Relaxed structures: Y7RuI12

In Y7RuI12, one Y atom in 14 (6-fold site) was replaced by Sc, Zr or Lu. All runs used one cell of 40 atoms, in which the atoms and the lattice relaxed.

Y7RuI12 (R-3), spin-polarized, relaxed in PBEsol:
{"group": "R-3", "cell": {"a": 15.33, "c": 10.453}, "sites": [["I", "18f", 0.0178, 0.587, 0.1609], ["I", "18f", 0.0515, 0.1842, 0.8411], ["Ru", "3b", 0, 0, 0.5], ["Y", "3a", 0, 0, 0], ["Y", "18f", 0.0445, 0.1596, 0.3548]]}

Sc substituting for Y (6-fold site) in Y7RuI12 (R-3), 1 in 14, spin-polarized, relaxed in r2SCAN:
{"group": "R-3", "cell": {"a": 15.604, "c": 21.493}, "sites": [["I", "18f", 0.0202, 0.5877, 0.9202], ["I", "18f", 0.0208, 0.5869, 0.4208], ["I", "18f", 0.0503, 0.1778, 0.078], ["I", "18f", 0.0508, 0.1801, 0.5801], ["Ru", "6c", 0, 0, 0.2495], ["Sc", "3a", 0, 0, 0], ["Y", "3b", 0, 0, 0.5], ["Y", "18f", 0.0432, 0.1562, 0.8238], ["Y", "18f", 0.0436, 0.1581, 0.3204]]}

Sc substituting for Y (6-fold site) in Y7RuI12 (R-3), 1 in 14, spin-polarized, relaxed in PBEsol (doubtful):
{"group": "R-3", "cell": {"a": 15.321, "c": 20.867}, "sites": [["I", "18f", 0.0177, 0.5879, 0.9194], ["I", "18f", 0.0181, 0.5873, 0.4197], ["I", "18f", 0.0498, 0.1778, 0.0771], ["I", "18f", 0.0517, 0.1841, 0.5798], ["Ru", "6c", 0, 0, 0.2501], ["Sc", "3a", 0, 0, 0], ["Y", "3b", 0, 0, 0.5], ["Y", "18f", 0.0445, 0.1592, 0.8233], ["Y", "18f", 0.045, 0.1606, 0.3221]]}

Zr substituting for Y (6-fold site) in Y7RuI12 (R-3), 1 in 14, spin-polarized, relaxed in r2SCAN:
{"group": "R-3", "cell": {"a": 15.642, "c": 21.139}, "sites": [["I", "18f", 0.0219, 0.5879, 0.9192], ["I", "18f", 0.0228, 0.5862, 0.42], ["I", "18f", 0.0516, 0.182, 0.5797], ["I", "18f", 0.0524, 0.1835, 0.0773], ["Ru", "6c", 0, 0, 0.2483], ["Y", "3b", 0, 0, 0.5], ["Y", "18f", 0.0434, 0.1549, 0.8283], ["Y", "18f", 0.0439, 0.1575, 0.3209], ["Zr", "3a", 0, 0, 0]]}

Zr substituting for Y (6-fold site) in Y7RuI12 (R-3), 1 in 14, spin-polarized, relaxed in PBEsol (doubtful):
{"group": "R-3", "cell": {"a": 15.356, "c": 20.569}, "sites": [["I", "18f", 0.0192, 0.5884, 0.9188], ["I", "18f", 0.0199, 0.5866, 0.4192], ["I", "18f", 0.0517, 0.1828, 0.0761], ["I", "18f", 0.0524, 0.1856, 0.5794], ["Ru", "6c", 0, 0, 0.2489], ["Y", "3b", 0, 0, 0.5], ["Y", "18f", 0.0446, 0.1579, 0.8272], ["Y", "18f", 0.0452, 0.1601, 0.3224], ["Zr", "3a", 0, 0, 0]]}

Lu substituting for Y (6-fold site) in Y7RuI12 (R-3), 1 in 14, spin-polarized, relaxed in PBEsol:
{"group": "R-3", "cell": {"a": 15.315, "c": 21.043}, "sites": [["I", "18f", 0.0169, 0.5871, 0.9198], ["I", "18f", 0.0171, 0.5878, 0.4202], ["I", "18f", 0.0498, 0.1792, 0.0785], ["I", "18f", 0.0513, 0.1832, 0.5798], ["Lu", "3a", 0, 0, 0], ["Ru", "6c", 0, 0, 0.2502], ["Y", "3b", 0, 0, 0.5], ["Y", "18f", 0.0444, 0.1602, 0.8211], ["Y", "18f", 0.0445, 0.16, 0.322]]}
